Relaxed structures from a DFT study of these cases:
- an O vacancy near the interface of amorphous SiO2 on amorphous InGaZnO4 (model 2)
- an O vacancy with added H near the interface of amorphous SiO2 on amorphous InGaZnO4 (model 2)

They can include metastable forms and reference structures, such as a clean host or a free molecule. Learned potentials proposed many of the starting structures, and made any amorphous part.

A periodic cell (Ga20HIn20O149Si35Zn20, charge +3), relaxed in r2SCAN:
245
Lattice="11 0 0 0 11 0 0 0 26.7144" pbc="T T T"
O 4.638 3.206 0.038
In 8.243 5.792 0.032
In 10.891 9.011 0.01
O 3.392 9.137 0.078
Zn 8.869 1.223 0.175
O 6.848 1.464 0.2
O 7.15 3.956 0.571
Zn 10.611 3.586 0.684
O 6.497 6.885 0.674
O 9.562 10.544 0.827
Zn 5.72 0.133 0.886
O 6.648 9.468 0.886
Ga 2.431 10.53 1.142
Zn 2.612 7.604 1.242
O 9.684 7.863 1.314
O 3.866 6.258 1.732
O 4.083 0.12 1.815
Zn 2.299 2.564 1.76
O 9.498 2.39 1.854
O 1.379 9.206 1.885
O 8.99 5.375 2.031
O 0.942 4.054 2.092
Zn 10.447 0.632 2.237
In 8.391 9.269 2.184
O 1.407 0.911 2.307
Zn 10.67 6.578 2.312
In 7.864 3.495 2.583
In 5.649 6.68 2.584
O 1.439 6.844 2.961
O 3.387 3.3 3.121
In 2.773 5.266 3.233
O 6.562 2.108 3.435
O 7.397 7.701 3.368
O 8.975 10.894 3.434
Ga 4.519 10.326 3.473
O 6.744 5.135 3.664
Ga 1.614 8.582 3.681
O 6.339 10.28 3.726
Ga 8.459 6.08 3.758
O 3.522 8.807 3.755
In 0.103 3.457 3.873
Zn 4.774 2.43 4.093
Ga 7.395 0.726 4.33
Zn 1.839 0.776 4.263
O 9.179 4.045 4.32
O 10.03 6.791 4.364
O 3.78 0.651 4.545
O 4.412 6.283 4.463
O 0.853 10.011 4.694
Zn 6.894 8.717 5.039
O 0.369 1.797 5.079
O 1.529 4.652 5.172
Zn 10.004 10.924 5.179
Ga 5.748 5.224 5.348
Ga 3.748 7.746 5.514
O 1.828 7.759 5.539
O 8.63 1.331 5.619
O 4.593 3.709 5.697
O 8.496 9.505 5.825
In 0.238 6.352 6.047
O 5.101 9.022 5.97
O 6.72 6.818 6.096
Ga 2.807 3.699 6.197
O 6.136 1.017 6.296
In 8.961 3.314 6.281
O 7.025 4.286 6.421
In 4.31 0.04 6.525
Ga 1.134 9.458 6.51
O 2.583 1.888 6.622
O 9.57 5.338 6.93
O 4.109 6.667 7.127
O 10.979 10.91 7.111
Ga 0.796 1.573 7.163
Zn 6.054 2.769 7.242
O 2.785 9.715 7.234
Zn 7.799 0.524 7.267
Ga 7.83 5.886 7.255
O 10.917 8.288 7.409
Ga 9.138 8.874 7.372
Zn 5.692 7.809 7.511
O 10.641 2.983 7.748
O 2.674 4.142 8.02
O 7.996 2.373 8.112
O 1.179 6.209 8.16
O 8.35 7.519 8.337
Ga 3.077 5.98 8.445
O 8.577 10.266 8.509
O 4.317 0.492 8.615
Zn 3.229 2.246 8.684
Zn 0.605 4.444 8.726
O 1.432 1.396 8.985
O 7.22 5.437 8.971
O 5.35 2.939 9.063
O 5.587 8.812 9.083
Ga 9.29 2.898 9.224
Ga 0.74 7.764 9.211
In 3.581 9.568 9.192
Zn 10.389 10.693 9.332
O 2.79 7.579 9.665
Ga 5.861 4.548 9.798
Ga 8.806 6.31 9.812
O 1.015 9.576 9.767
O 9.689 4.575 9.942
In 7.396 9.176 10.036
O 4.091 5.371 10.057
In 5.175 1.125 10.428
O 9.955 1.573 10.353
O 10.483 7.128 10.374
Ga 0.839 2.03 10.564
O 1.221 3.886 10.71
O 3.418 2.329 10.845
O 6.805 0.027 10.995
O 9.335 9.823 10.998
O 7.958 7.306 11.169
O 3.833 10.477 11.183
Ga 3.117 4.179 11.255
Ga 3.669 7.019 11.291
O 6.451 4.551 11.485
Zn 10.71 4.782 11.702
In 1.704 10.043 11.693
O 5.312 7.641 11.932
In 8.619 0.568 11.974
O 1.176 1.052 12.034
O 2.63 5.758 12.283
In 9.649 8.207 12.294
O 2.816 8.334 12.405
In 6.766 6.229 12.726
O 4.143 3.76 12.814
O 7.952 2.278 12.867
Zn 6.083 3.213 12.889
O 10.798 6.429 12.937
In 4.599 9.405 12.899
In 2.981 1.718 12.969
O 5.105 1.415 13.271
O 9.978 4.003 13.264
O 0.498 9.082 13.288
Zn 1.538 7.184 13.378
H 10.384 5.915 13.655
O 8.894 10.356 13.65
Si 8.604 3.455 13.843
O 8.309 7.355 13.803
O 2.505 10.701 13.797
O 7.345 4.499 13.941
In 3.459 5.028 14.25
O 5.244 6.275 14.399
Si 1.234 9.976 14.512
O 5.526 10.187 14.507
O 2.325 2.955 14.555
Si 5.362 0.765 14.774
Si 9.5 10.393 15.138
O 0.063 10.879 15.134
O 2.264 6.512 15.162
O 8.812 2.846 15.368
Si 8.376 7.651 15.379
O 6.564 1.505 15.559
O 4.039 1.212 15.658
O 9.374 8.857 15.714
O 1.763 8.991 15.668
Si 5.46 7.041 15.817
Si 3.086 2.489 15.9
O 6.88 7.792 15.963
O 4.239 8.09 15.985
O 4.016 3.874 16.147
O 8.766 0.311 16.224
Si 8.025 1.727 16.233
O 9.041 6.349 16.2
Si 2.661 7.76 16.169
O 5.375 5.951 17.017
O 2.101 2.267 17.114
Si 4.741 4.548 17.462
Si 9.208 5.792 17.647
O 2.38 7.508 17.728
O 7.985 2.158 17.812
O 5.878 3.561 17.979
O 8.243 4.718 18.192
O 0.259 0.871 18.357
Si 1.552 1.855 18.558
Si 7.34 3.385 18.615
O 3.616 4.728 18.581
O 10.335 6.356 18.552
O 1.109 3.222 19.306
Si 2.572 7.892 19.297
O 2.719 1.075 19.384
O 9.718 9.748 19.425
O 2.985 9.427 19.541
Si 10.625 0.097 19.634
O 3.677 6.941 19.976
O 1.164 7.541 20.008
Si 3.812 5.34 20.084
Si 10.865 6.63 20.123
O 7.283 3.389 20.219
Si 2.496 10.762 20.33
O 9.722 1.166 20.467
O 0.902 10.654 20.543
O 5.301 5.052 20.575
Si 1.218 3.956 20.745
O 0.122 5.173 20.76
O 9.718 7.503 20.827
Si 9.219 9.047 20.837
O 2.671 4.637 20.98
O 7.622 9.088 21.122
Si 6.417 4.2 21.364
O 3.198 10.951 21.758
Si 9.262 0.66 21.946
O 1 2.806 21.855
O 9.775 10.077 22.003
O 7.646 0.578 22.077
O 7.321 5.229 22.189
O 5.642 3.139 22.293
O 5.498 9.928 22.338
Si 7.09 10.049 22.347
O 9.939 1.624 23.043
Si 4.222 10.682 22.972
Si 0.406 2.288 23.259
O 8.547 7.345 23.347
O 9.559 4.993 23.427
Si 8.129 5.774 23.491
O 4.75 1.052 23.643
Si 5.148 2.606 23.716
O 7.694 9.709 23.818
O 1.282 1.215 24.121
O 3.555 9.802 24.151
O 3.798 3.364 24.265
O 0.455 3.527 24.279
O 0.842 6.05 24.33
Si 8.708 8.574 24.393
Si 10.699 4.918 24.539
O 6.324 2.86 24.81
O 10.183 9.005 24.8
O 7.403 5.52 24.881
O 3.153 7.294 24.866
Si 3.844 8.7 25.296
O 5.453 8.476 25.387
Si 1.955 6.378 25.451
Si 1.069 1.308 25.734
Si 3.334 3.538 25.798
O 8.02 8.081 25.816
O 2.6 4.956 26.015
O 10.126 4.938 26.079
O 10.653 1.905 26.236
O 2.269 2.358 26.367
Si 6.241 2.933 26.426
O 1.346 10.852 26.381
Si 6.566 8.25 26.512
O 1.218 7.186 26.648

A periodic cell (Ga20HIn20O149Si35Zn20, charge +1), relaxed in r2SCAN:
245
Lattice="11 0 0 0 11 0 0 0 26.7144" pbc="T T T"
In 10.989 9.025 0.041
O 6.98 1.436 0.144
In 8.41 5.777 0.088
O 3.517 9.043 0.146
Zn 9.018 1.145 0.226
O 7.25 3.939 0.517
Zn 10.725 3.498 0.611
O 6.73 6.906 0.74
O 6.788 9.474 0.9
Zn 5.881 0.16 0.963
O 9.743 10.53 0.981
Ga 2.538 10.512 1.099
Zn 2.654 7.553 1.23
O 9.726 7.786 1.262
Zn 2.354 2.55 1.716
O 3.957 6.242 1.69
O 4.219 0.046 1.791
O 9.533 2.395 1.785
O 1.432 9.168 1.808
O 1.013 4.071 2.013
O 1.615 0.848 2.148
O 9.075 5.318 2.095
In 8.492 9.216 2.244
Zn 10.709 6.551 2.336
Zn 10.561 0.719 2.435
In 7.888 3.438 2.569
In 5.722 6.664 2.582
O 1.483 6.83 2.947
O 3.521 3.322 2.972
In 2.84 5.244 3.189
O 6.597 2.009 3.362
O 7.465 7.645 3.453
Ga 4.551 10.273 3.466
O 8.942 10.807 3.525
O 6.747 5.071 3.645
Ga 1.623 8.593 3.633
O 3.526 8.764 3.713
In 0.056 3.607 3.793
Ga 8.487 5.985 3.828
O 6.352 10.194 3.763
Zn 4.814 2.401 4.027
Zn 1.911 0.828 4.238
O 0.159 1.637 4.259
Ga 7.373 0.66 4.385
O 9.138 4.065 4.398
O 4.433 6.266 4.421
O 10.062 6.741 4.413
O 3.843 0.637 4.491
O 0.908 10.017 4.62
Zn 10.084 0.096 5.148
O 1.534 4.642 5.091
Zn 6.865 8.685 5.107
Ga 5.724 5.151 5.329
Ga 3.715 7.726 5.455
O 1.789 7.791 5.548
O 8.603 1.324 5.642
O 4.559 3.655 5.604
O 5.016 9.028 5.976
Ga 2.764 3.626 6.149
In 0.259 6.343 6.086
O 6.64 6.74 6.137
O 8.293 9.569 6.089
O 6.136 0.991 6.272
O 2.375 1.805 6.318
In 8.994 3.234 6.383
O 7.024 4.232 6.425
In 4.265 0.11 6.524
Ga 1.085 9.489 6.464
O 10.977 10.977 6.944
O 3.961 6.69 7.046
O 9.541 5.315 7.103
Zn 7.81 0.386 7.269
Zn 6.117 2.706 7.292
Ga 7.722 5.797 7.332
O 2.676 9.898 7.282
Ga 0.881 1.496 7.413
O 10.851 3.012 7.388
O 10.863 8.324 7.444
Zn 5.556 7.763 7.488
Ga 9.045 8.839 7.553
O 2.806 4.12 7.916
O 8.024 2.283 8.135
O 1.054 6.101 8.179
Ga 2.967 5.954 8.377
O 8.218 7.403 8.361
Zn 10.889 4.557 8.546
O 4.391 0.633 8.625
O 8.368 10.135 8.764
Zn 3.325 2.52 8.907
O 1.628 1.493 9.109
O 5.386 3.077 9.051
O 7.199 5.24 9.093
O 5.426 8.739 9.067
Ga 0.655 7.81 9.216
In 3.547 9.701 9.174
O 2.564 7.737 9.566
Ga 8.586 2.741 9.8
O 4.159 5.754 9.841
Ga 8.708 6.203 9.823
Zn 9.861 10.601 9.944
Ga 5.655 4.662 9.957
O 0.502 9.574 10.024
O 9.521 4.412 10.147
O 9.92 1.526 10.203
O 10.346 7.062 10.276
In 7.063 9.006 10.263
In 5.28 1.347 10.44
Ga 0.65 2.004 10.54
O 3.673 2.608 10.922
O 7.368 2.222 11.13
O 1.008 3.734 11.133
O 3.5 10.557 11.076
Ga 3.667 7.064 11.153
O 7.872 7.175 11.167
O 6.13 10.652 11.337
O 8.772 9.8 11.485
In 1.573 10.085 11.733
Ga 2.75 3.841 11.803
O 5.934 4.756 11.792
Zn 10.559 4.79 11.928
O 5.255 7.854 11.904
O 0.869 1.053 12.103
In 9.652 8.017 12.226
O 2.983 5.636 12.287
O 2.666 8.235 12.303
In 7.725 0.463 12.389
Zn 6.975 3.435 12.741
In 6.689 6.466 12.769
In 4.414 9.644 12.769
O 10.708 6.366 12.941
Zn 1.42 7.069 13.214
O 0.297 9.114 13.34
O 6.265 1.831 13.517
O 2.601 3.39 13.628
O 8.081 4.83 13.639
In 0.835 2.176 13.786
O 8.093 7.77 13.762
O 2.481 10.508 13.797
O 9.063 0.761 13.854
O 10.388 3.655 13.874
O 5.609 10.455 14.229
In 3.509 5.148 14.285
O 5.339 6.213 14.462
Si 1.177 9.892 14.492
Si 5.69 0.967 14.766
Si 9.147 4.272 14.781
O 0.22 0.117 15.047
O 2.177 6.535 15.092
Si 9.562 0.026 15.171
O 4.233 1.558 15.252
Si 8.201 8.148 15.326
O 8.973 9.557 15.417
O 8.281 3.087 15.501
O 4.085 8.238 15.611
O 1.644 2.285 15.774
Si 5.351 7.232 15.758
O 1.498 8.967 15.773
O 6.68 8.099 15.912
O 6.661 1.113 16.072
Si 2.57 7.8 16.051
Si 3.275 2.408 16.171
O 3.793 4.005 16.207
O 9.039 7.146 16.254
H 1.155 1.69 16.373
O 9.271 0.88 16.51
Si 8.006 1.886 16.539
Si 9.355 5.685 16.868
O 5.077 6.215 16.994
Si 4.606 4.762 17.488
O 2.619 7.505 17.617
O 3.177 1.923 17.683
O 8.112 5.101 17.769
O 5.842 3.842 17.872
O 7.96 2.451 18.047
O 10.501 5.99 18.013
O 0.804 0.801 18.382
Si 7.349 3.873 18.498
O 3.591 4.855 18.706
Si 2.079 1.757 18.864
Si 2.527 7.9 19.182
O 9.893 9.774 19.173
O 1.447 3.173 19.275
O 2.939 9.438 19.445
Si 10.862 0.051 19.523
Si 10.779 6.477 19.556
O 1.037 7.49 19.614
O 2.956 1.047 20.007
O 7.341 3.976 20.099
O 3.55 7.053 20.081
Si 3.74 5.468 20.218
O 9.613 7.389 20.25
O 9.922 1.131 20.295
O 0.079 5.12 20.419
Si 9.268 8.961 20.498
Si 2.561 10.569 20.55
O 0.96 10.544 20.611
Si 1.218 3.99 20.667
O 5.206 5.267 20.777
O 7.681 9.035 20.882
O 2.596 4.742 21.084
Si 6.472 4.485 21.379
Si 9.388 0.557 21.734
O 9.813 9.94 21.736
O 7.766 0.515 21.814
O 0.93 2.847 21.766
O 3.179 10.417 21.999
O 5.883 3.246 22.229
Si 7.238 9.991 22.157
O 7.323 5.501 22.261
O 5.647 9.858 22.274
O 10.028 1.458 22.906
Si 4.415 10.59 23.012
Si 0.431 2.234 23.173
O 4.88 1.099 23.331
O 8.832 7.404 23.349
O 9.606 4.978 23.394
Si 8.259 5.888 23.52
Si 5.314 2.624 23.593
O 7.854 9.728 23.641
O 1.37 1.201 24.017
O 3.957 3.352 24.164
O 0.44 3.455 24.212
O 0.933 5.986 24.273
Si 8.872 8.676 24.355
O 3.926 9.922 24.387
Si 10.765 4.879 24.493
O 6.464 2.808 24.734
O 3.194 7.361 24.789
O 10.308 9.188 24.813
O 7.559 5.653 24.926
Si 2.049 6.37 25.382
Si 3.997 8.652 25.374
O 5.572 8.288 25.454
Si 1.206 1.26 25.648
Si 3.468 3.519 25.698
O 8.152 8.216 25.763
O 2.763 4.959 25.896
O 10.23 4.893 26.044
O 10.787 1.821 26.193
O 2.38 2.361 26.236
O 1.538 10.801 26.254
Si 6.373 2.898 26.358
Si 6.74 8.246 26.537
O 1.294 7.139 26.59
O 4.766 3.174 26.651

A periodic cell (Ga20HIn20O149Si35Zn20, charge +1), relaxed in r2SCAN:
245
Lattice="11 0 0 0 11 0 0 0 26.7144" pbc="T T T"
In 10.97 9.019 0.024
In 8.409 5.845 0.129
O 3.463 9.036 0.089
Zn 9.015 1.153 0.23
O 6.983 1.482 0.164
Zn 10.718 3.513 0.602
O 7.217 3.984 0.567
O 6.655 6.931 0.74
Zn 5.869 0.197 0.93
O 6.743 9.494 0.901
O 9.724 10.522 0.978
Ga 2.525 10.485 1.078
Zn 2.649 7.527 1.198
O 9.697 7.766 1.24
Zn 2.356 2.514 1.708
O 3.936 6.219 1.71
O 4.218 0.009 1.768
O 9.555 2.397 1.812
O 1.442 9.134 1.81
O 1.03 4.042 2.005
O 1.62 0.812 2.148
O 9.087 5.317 2.106
In 8.457 9.209 2.221
Zn 10.566 0.685 2.429
Zn 10.7 6.576 2.351
In 7.888 3.428 2.567
In 5.704 6.646 2.599
O 3.499 3.268 3.007
O 1.476 6.803 2.962
In 2.818 5.201 3.18
O 6.617 1.975 3.357
O 7.467 7.621 3.44
Ga 4.581 10.223 3.426
O 8.951 10.77 3.525
O 6.753 5.051 3.648
Ga 1.686 8.557 3.627
O 3.587 8.699 3.709
In 0.04 3.542 3.754
Ga 8.495 5.972 3.832
O 6.373 10.156 3.778
Zn 4.832 2.349 4.007
Zn 1.937 0.787 4.233
O 0.171 1.582 4.256
Ga 7.388 0.634 4.396
O 9.146 4.051 4.392
O 10.06 6.75 4.421
O 3.88 0.574 4.476
O 4.435 6.198 4.461
O 0.971 9.962 4.629
Zn 10.097 0.03 5.132
O 1.546 4.59 5.064
Zn 6.914 8.654 5.109
Ga 5.756 5.098 5.332
Ga 3.76 7.649 5.501
O 8.639 1.3 5.635
O 4.606 3.582 5.608
O 1.857 7.73 5.567
In 0.3 6.301 6.05
O 5.051 8.956 6
Ga 2.783 3.544 6.081
O 6.694 6.727 6.116
O 8.336 9.549 6.098
O 6.182 0.944 6.254
O 2.38 1.728 6.266
In 9.014 3.209 6.372
O 7.061 4.219 6.438
In 4.325 0.018 6.489
Ga 1.146 9.441 6.467
O 10.984 10.902 6.921
O 9.597 5.295 7.056
O 4.041 6.619 7.147
Zn 7.864 0.376 7.272
Zn 6.146 2.668 7.262
O 10.885 2.985 7.319
Ga 7.802 5.815 7.292
O 2.728 9.839 7.307
Ga 0.868 1.445 7.357
O 10.942 8.273 7.449
Zn 5.64 7.721 7.511
Ga 9.147 8.859 7.55
O 2.835 3.992 7.861
O 8.071 2.258 8.153
O 1.129 6.056 8.172
Ga 2.993 5.787 8.374
O 8.349 7.406 8.354
Zn 10.927 4.509 8.504
O 4.473 0.572 8.586
Zn 3.334 2.326 8.778
O 8.463 10.147 8.768
O 1.597 1.393 9.04
O 5.433 3.053 9.027
O 7.152 5.378 9.032
O 5.524 8.731 9.068
Ga 0.719 7.749 9.213
In 3.633 9.659 9.187
O 2.641 7.706 9.659
Ga 8.644 2.713 9.829
Ga 8.727 6.202 9.827
Ga 5.733 4.638 9.896
O 9.528 4.417 10.03
O 3.962 5.418 10.022
O 0.505 9.488 10.023
Zn 9.948 10.655 9.957
In 7.171 9.035 10.25
O 10.024 1.57 10.271
O 10.479 6.889 10.298
In 5.357 1.337 10.405
Ga 0.784 2.104 10.513
O 3.564 2.398 10.778
O 1.238 3.896 10.848
O 7.378 2.207 11.132
O 3.55 10.534 11.091
O 7.952 7.212 11.184
Ga 3.112 4.128 11.338
Ga 3.564 7.109 11.265
O 6.198 10.633 11.368
Zn 10.982 5.211 11.509
O 8.847 9.842 11.495
O 6.052 4.793 11.688
In 1.58 10.084 11.7
O 5.246 7.78 11.842
O 1.115 1.138 12.025
O 2.74 5.765 12.313
In 9.674 8.074 12.32
In 7.807 0.503 12.426
O 2.712 8.366 12.464
In 4.542 9.598 12.725
Zn 6.793 3.437 12.823
In 6.708 6.469 12.801
O 10.761 6.426 12.946
O 3.834 3.484 12.999
In 2.586 1.813 13.278
O 0.315 9.28 13.311
Zn 1.45 7.148 13.386
O 6.316 1.752 13.565
O 7.844 4.864 13.794
O 8.114 7.787 13.791
O 9.114 0.866 13.906
O 2.447 10.74 13.86
H 10.051 2.674 14.044
O 10.154 3.636 14.145
In 3.464 5.054 14.261
O 5.535 10.435 14.287
O 5.268 6.287 14.432
Si 1.139 10.027 14.54
Si 5.662 0.945 14.825
O 2.061 3.052 14.909
Si 8.899 4.327 14.951
Si 9.564 0.11 15.248
O 4.176 1.588 15.17
O 2.219 6.485 15.152
O 0.185 0.083 15.272
Si 8.175 8.214 15.357
O 8.899 9.641 15.386
O 8.005 3.158 15.664
O 4.077 8.26 15.695
O 1.537 8.932 15.651
Si 5.338 7.249 15.761
O 6.642 8.16 15.877
Si 3.179 2.618 15.966
Si 2.573 7.788 16.084
O 6.528 1.101 16.191
O 4.016 4.041 16.218
O 8.978 7.23 16.343
O 9.14 0.929 16.566
Si 7.869 1.901 16.663
Si 9.26 5.754 16.958
O 5.174 6.252 17.031
O 2.638 1.988 17.301
Si 4.666 4.811 17.53
O 2.534 7.54 17.658
O 8.082 5.142 17.922
O 5.828 3.888 18.083
O 10.451 6.041 18.058
O 7.893 2.446 18.181
O 0.506 0.77 18.343
Si 1.771 1.766 18.632
Si 7.346 3.893 18.642
O 3.537 4.9 18.654
O 1.233 3.174 19.199
Si 2.461 7.901 19.235
O 9.769 9.735 19.248
O 2.895 9.427 19.51
Si 10.711 0.038 19.558
Si 10.72 6.485 19.615
O 2.812 1.069 19.659
O 0.97 7.508 19.682
O 3.471 7.019 20.123
O 7.379 3.995 20.244
Si 3.671 5.428 20.195
O 9.545 7.361 20.339
O 9.779 1.105 20.356
Si 2.488 10.688 20.445
O 0.012 5.119 20.463
Si 1.122 3.943 20.624
Si 9.184 8.928 20.578
O 0.891 10.604 20.602
O 5.133 5.204 20.774
O 2.532 4.648 21.019
O 7.597 9.001 20.957
Si 6.401 4.481 21.443
O 0.853 2.798 21.736
Si 9.296 0.533 21.801
O 9.74 9.918 21.806
O 7.675 0.495 21.892
O 3.172 10.762 21.883
Si 7.135 9.972 22.205
O 5.826 3.21 22.261
O 5.541 9.854 22.275
O 7.167 5.527 22.373
O 9.963 1.434 22.959
Si 4.33 10.642 22.985
Si 0.375 2.216 23.162
O 9.517 4.974 23.415
O 8.776 7.401 23.384
O 4.906 1.062 23.501
Si 5.297 2.615 23.648
Si 8.18 5.896 23.572
O 7.743 9.705 23.693
O 1.332 1.203 24.017
O 3.928 3.344 24.191
O 0.382 3.452 24.187
O 0.881 5.973 24.269
O 3.742 9.847 24.257
Si 8.807 8.682 24.375
Si 10.704 4.869 24.483
O 6.451 2.873 24.77
O 3.18 7.296 24.787
O 10.244 9.207 24.819
O 7.519 5.678 25
Si 3.934 8.643 25.31
Si 2.003 6.34 25.374
O 5.53 8.366 25.419
Si 1.173 1.251 25.643
Si 3.436 3.507 25.719
O 8.108 8.223 25.796
O 2.698 4.93 25.917
O 10.195 4.891 26.046
O 10.765 1.828 26.2
O 2.364 2.33 26.248
O 1.488 10.789 26.256
Si 6.356 2.946 26.39
Si 6.673 8.269 26.53
O 1.264 7.131 26.581
O 4.737 3.182 26.682

A periodic cell (Ga20HIn20O149Si35Zn20, charge +1), relaxed in r2SCAN:
245
Lattice="11 0 0 0 11 0 0 0 26.7144" pbc="T T T"
In 10.99 9.031 0.024
In 8.42 5.79 0.08
O 3.525 9.036 0.148
Zn 9.017 1.155 0.215
O 6.981 1.453 0.164
O 7.242 3.958 0.528
Zn 10.736 3.502 0.593
O 6.731 6.909 0.737
Zn 5.875 0.159 0.941
O 6.784 9.478 0.886
O 9.739 10.536 0.964
Ga 2.541 10.506 1.087
Zn 2.655 7.551 1.22
O 9.731 7.793 1.25
Zn 2.362 2.542 1.706
O 3.955 6.234 1.68
O 4.219 0.052 1.78
O 9.548 2.406 1.784
O 1.432 9.168 1.8
O 1.027 4.074 1.999
O 1.615 0.842 2.138
O 9.089 5.328 2.08
In 8.493 9.22 2.221
Zn 10.721 6.56 2.314
Zn 10.567 0.717 2.413
In 7.895 3.448 2.555
In 5.719 6.672 2.566
O 1.486 6.831 2.949
O 3.502 3.305 2.998
In 2.834 5.236 3.169
O 6.604 2.02 3.348
O 7.466 7.657 3.433
Ga 4.555 10.274 3.452
O 8.951 10.811 3.505
O 6.751 5.084 3.625
Ga 1.632 8.599 3.617
O 3.536 8.758 3.692
O 6.355 10.201 3.748
In 0.053 3.597 3.764
Ga 8.494 6.002 3.8
Zn 4.824 2.394 4.019
Zn 1.916 0.828 4.213
Ga 7.387 0.663 4.349
O 0.166 1.635 4.251
O 9.144 4.077 4.373
O 4.427 6.261 4.412
O 10.061 6.77 4.393
O 3.843 0.635 4.477
O 0.922 10.018 4.612
Zn 10.086 0.103 5.132
O 1.537 4.639 5.075
Zn 6.87 8.698 5.09
Ga 5.73 5.162 5.3
Ga 3.723 7.724 5.441
O 1.803 7.798 5.544
O 8.6 1.336 5.615
O 4.579 3.651 5.608
In 0.275 6.345 6.042
O 5.006 9.041 5.958
Ga 2.768 3.614 6.122
O 6.639 6.777 6.1
O 8.297 9.603 6.064
O 6.121 1.014 6.251
O 2.387 1.794 6.326
In 8.99 3.241 6.353
O 7.044 4.268 6.388
In 4.258 0.124 6.513
Ga 1.108 9.495 6.451
O 10.972 10.967 6.927
O 9.556 5.326 7.037
O 3.965 6.692 7.048
Zn 7.786 0.422 7.239
Zn 6.092 2.752 7.223
O 10.857 2.999 7.327
Ga 7.75 5.846 7.262
O 2.677 9.921 7.302
Ga 0.878 1.481 7.412
O 10.887 8.343 7.444
Zn 5.552 7.774 7.467
Ga 9.087 8.909 7.521
O 2.806 4.111 7.891
O 8.006 2.301 8.116
O 1.063 6.109 8.16
O 8.295 7.443 8.302
Ga 2.965 5.933 8.36
Zn 10.902 4.545 8.457
O 4.399 0.683 8.614
O 8.365 10.182 8.735
Zn 3.296 2.501 8.877
O 5.427 3.158 8.997
O 7.106 5.391 9.012
O 5.42 8.78 9.022
O 1.61 1.457 9.115
Ga 0.634 7.816 9.195
In 3.56 9.758 9.192
O 2.524 7.792 9.576
Ga 8.58 2.748 9.783
Ga 8.637 6.246 9.764
Ga 5.64 4.732 9.921
O 4.094 5.764 9.884
O 9.458 4.455 9.998
Zn 9.791 10.678 9.989
O 0.325 9.501 10.107
O 9.947 1.581 10.152
In 7.05 9.119 10.193
O 10.385 6.933 10.285
In 5.369 1.476 10.359
Ga 0.664 2.054 10.553
O 3.723 2.673 10.844
O 1.089 3.854 10.856
O 7.841 7.263 11.11
O 3.377 10.565 11.083
O 7.39 2.245 11.155
Ga 3.519 7.123 11.162
O 6.06 10.728 11.24
Zn 10.825 5.19 11.382
O 8.686 9.848 11.504
Ga 2.768 3.905 11.707
O 6.104 4.835 11.748
In 1.456 10.119 11.737
O 5.113 7.978 11.845
O 0.858 1.129 12.122
In 9.61 8.075 12.212
O 2.921 5.686 12.301
O 2.538 8.26 12.35
In 7.539 0.42 12.512
Zn 7.06 3.489 12.735
In 6.5 6.664 12.657
In 4.265 9.724 12.796
O 10.6 6.312 12.894
Zn 1.342 7.031 13.299
O 0.224 9.081 13.347
H 9.024 5.336 13.385
O 2.693 3.356 13.464
O 6.276 1.987 13.607
O 8.073 7.642 13.734
O 8.386 4.738 13.842
O 2.373 10.546 13.821
O 8.876 0.599 13.971
In 1.058 2.031 13.97
O 5.668 10.569 14.06
O 10.553 3.41 14.211
In 3.463 5.046 14.32
O 5.307 6.193 14.394
Si 1.093 9.857 14.52
Si 5.665 1.035 14.783
O 0.128 0.043 15.079
Si 9.385 4.015 15.092
O 2.153 6.474 15.116
Si 9.49 10.893 15.247
O 4.191 1.494 15.255
Si 8.19 8.001 15.32
O 9.046 9.351 15.443
O 4.061 8.2 15.57
O 8.266 2.986 15.659
Si 5.333 7.194 15.712
O 1.465 8.89 15.747
O 1.721 2.394 15.826
O 6.65 8.088 15.835
O 6.584 1.059 16.125
Si 2.558 7.754 16.059
Si 3.242 2.367 16.212
O 3.932 3.949 16.188
O 8.915 6.892 16.212
O 9.146 0.668 16.617
Si 7.95 1.744 16.654
O 5.123 6.182 16.95
Si 9.427 5.565 16.992
Si 4.672 4.722 17.473
O 2.637 7.517 17.63
O 3.279 1.913 17.748
O 5.916 3.857 17.939
O 8.265 4.946 17.952
O 10.556 6.086 18.052
O 7.902 2.293 18.166
O 0.808 0.738 18.403
Si 7.392 3.757 18.608
O 3.62 4.854 18.658
Si 2.068 1.733 18.811
O 1.426 3.152 19.239
Si 2.572 7.905 19.204
O 9.883 9.748 19.213
Si 10.88 0.015 19.542
O 2.99 9.438 19.471
Si 10.829 6.499 19.617
O 1.091 7.503 19.674
O 2.898 1.056 20.028
O 3.603 7.031 20.067
O 7.379 3.857 20.206
Si 3.773 5.44 20.175
O 9.949 1.106 20.319
O 9.655 7.382 20.331
O 0.114 5.114 20.432
Si 9.28 8.952 20.547
Si 1.245 3.961 20.633
O 0.959 10.464 20.632
Si 2.556 10.572 20.558
O 5.244 5.226 20.725
O 7.687 9.022 20.915
O 2.633 4.707 21.039
Si 6.469 4.453 21.409
O 7.774 0.517 21.832
Si 9.398 0.554 21.753
O 0.953 2.843 21.761
O 9.809 9.934 21.788
O 3.175 10.433 22.013
Si 7.237 9.996 22.171
O 5.838 3.246 22.267
O 7.297 5.497 22.284
O 5.645 9.871 22.281
O 10.037 1.465 22.92
Si 4.408 10.59 23.021
Si 0.446 2.238 23.163
O 4.873 1.089 23.386
O 9.598 4.979 23.392
O 8.824 7.404 23.352
Si 8.252 5.889 23.523
Si 5.29 2.619 23.627
O 7.835 9.729 23.665
O 1.383 1.208 24.018
O 3.934 3.35 24.192
O 0.448 3.459 24.207
O 0.929 5.991 24.27
Si 8.869 8.679 24.352
O 3.917 9.908 24.39
Si 10.764 4.878 24.481
O 6.446 2.82 24.759
O 3.196 7.344 24.8
O 10.307 9.191 24.805
O 7.557 5.654 24.933
Si 2.038 6.366 25.386
O 5.574 8.278 25.445
Si 3.998 8.64 25.372
Si 1.204 1.257 25.643
Si 3.453 3.522 25.722
O 8.161 8.211 25.767
O 2.738 4.955 25.92
O 10.234 4.895 26.037
O 10.785 1.819 26.189
O 1.534 10.796 26.249
O 2.373 2.354 26.257
Si 6.361 2.913 26.378
Si 6.741 8.245 26.527
O 1.285 7.142 26.591
O 4.753 3.183 26.68
